Relaxed surfaces of Li4Cu2PSb (Pmn21)

Miller indices refer to the conventional cell with roughly a = 7.9 Å, b = 6.9 Å, c = 5.7 Å. A slab's termination, or an adsorbate's site, needn't be the most stable one. Unless it was free, the lattice is the bulk crystal's, which may come from another functional.

A (100) slab (8 Cu, 16 Li, 4 P and 4 Sb atoms), relaxed in r2SCAN:
32
Lattice="5.5997 0 0 0 6.9491 0 0 0 29.2274" pbc="T T F"
Li 4.847 5.438 7.62
Li 3.16 2.052 7.914
Sb 0.135 2.911 8.429
Cu 1.28 0.732 8.816
Cu 1.663 4.855 8.786
P 3.095 6.506 8.93
Li 4.147 4.506 10.219
Li 4.601 0.904 10.426
Li 1.233 2.56 11.056
Li 1.861 6.29 11.164
Sb 2.855 4.145 12.629
P 0.35 0.688 12.678
Cu 4.488 6.032 12.657
Cu 4.502 2.328 12.751
Li 1.342 2.491 14.177
Li 1.867 6.243 14.224
Li 4.666 0.706 15.004
Li 4.141 4.458 15.051
Cu 1.702 4.622 16.476
P 3.15 6.262 16.549
Cu 1.688 0.917 16.57
Sb 0.055 2.804 16.598
Li 4.661 0.659 18.063
Li 4.032 4.389 18.171
Li 1.801 6.045 18.802
Li 1.347 2.443 19.009
P 0.295 0.443 20.298
Cu 4.463 2.094 20.441
Cu 4.08 6.217 20.411
Sb 2.935 4.038 20.798
Li 0.36 4.897 21.313
Li 2.048 1.511 21.607

A (101) slab (12 Cu, 24 Li, 6 P and 6 Sb atoms), relaxed in r2SCAN with the first 16 atoms held:
48
Lattice="6.9491 0 0 0 9.6431 0 0 0 26.6277" pbc="T T F"
Li 4.455 2.135 11.699
Li 2.494 6.956 11.699
Sb 2.812 0.004 12.112
Sb 4.137 4.826 12.112
Li 0.726 1.881 12.212
Li 6.223 6.703 12.212
Cu 2.268 3.887 13.429
Cu 5.999 3.875 13.446
Cu 0.95 8.696 13.446
Cu 4.681 8.709 13.429
Li 2.494 1.272 14.522
Li 4.455 6.093 14.522
P 0.645 3.028 14.633
P 6.304 7.85 14.633
Li 6.223 0.869 14.929
Li 0.726 5.691 14.929
Sb 2.708 3.122 7.397
Sb 4.241 7.943 7.397
Li 2.707 0.466 7.518
Li 4.242 5.288 7.518
Li 5.932 0.471 7.79
Li 1.017 5.293 7.79
Cu 0.93 2.282 8.899
Cu 6.019 7.104 8.899
Cu 4.526 2.416 8.955
Cu 2.423 7.238 8.955
Li 2.468 4.391 9.993
Li 4.481 9.213 9.993
P 6.23 1.506 10.074
P 0.719 6.328 10.074
Li 6.262 4.157 10.383
Li 0.687 8.979 10.383
Li 2.477 3.704 16.25
Li 4.472 8.526 16.25
Sb 4.081 1.57 16.718
Sb 2.868 6.392 16.718
Li 6.253 3.428 16.772
Li 0.696 8.25 16.772
Cu 2.082 0.747 17.929
Cu 4.867 5.568 17.929
Cu 5.947 0.537 17.978
Cu 1.002 5.359 17.978
Li 4.359 3.164 18.912
Li 2.59 7.986 18.912
P 6.352 4.585 19.194
P 0.597 9.407 19.194
Li 0.384 2.298 19.531
Li 6.565 7.12 19.531

A (111) slab (12 Cu, 24 Li, 6 P and 6 Sb atoms), relaxed in r2SCAN with the first 18 atoms held:
48
Lattice="8.9245 0 0 3.5135 8.9803 0 0 0 25.5435" pbc="T T F"
Li 10.754 6.482 10.78
Cu 6.149 0.083 10.952
Li 1.203 1.549 11.577
Cu 8.919 4.163 11.689
Li 7.974 6.915 11.742
Li 4.691 5.634 12.118
Sb 5.708 8.126 12.638
Cu 3.23 8.075 12.731
P 9.998 8.009 12.849
Li 7.24 1.592 13.052
Li 4.461 0.547 13.193
Cu 2.513 3.191 13.44
Sb 4.983 3.233 13.365
P 9.245 3.126 13.557
Li 10.128 5.64 13.849
Li 1.178 0.905 14.479
Li 7.24 4.365 14.592
Cu 6.149 6.946 14.764
Li 4.088 3.612 8.088
Li 7.851 2.594 8.153
Cu 10.812 5.186 8.694
Li 11.263 8.632 8.685
Li 7.807 7.911 8.779
Sb 5.468 1.372 8.896
P 0.809 1.052 8.966
Cu 2.947 1.309 9.011
Cu 5.93 5.362 9.222
Sb 8.394 5.274 9.428
Cu 9.905 3.136 9.534
P 3.811 5.61 9.56
Li 4.772 7.898 10.111
Li 3.652 3.223 10.838
Li 6.543 3.193 10.841
Cu 5.556 1.999 15.424
Li 4.462 4.917 15.445
Li 10.119 8.206 15.416
Li 9.771 3.409 16.106
Cu 8.681 5.916 16.487
P 6.527 5.826 16.599
Sb 11.127 5.755 16.62
Cu 7.758 1.316 16.718
Li 4.474 7.209 17.014
Li 7.157 8.375 17.031
Sb 1.175 0.906 17.267
P 5.651 1.057 17.339
Li 3.421 2.45 17.356
Li 6.565 3.537 17.6
Li 10.792 8.174 18.123
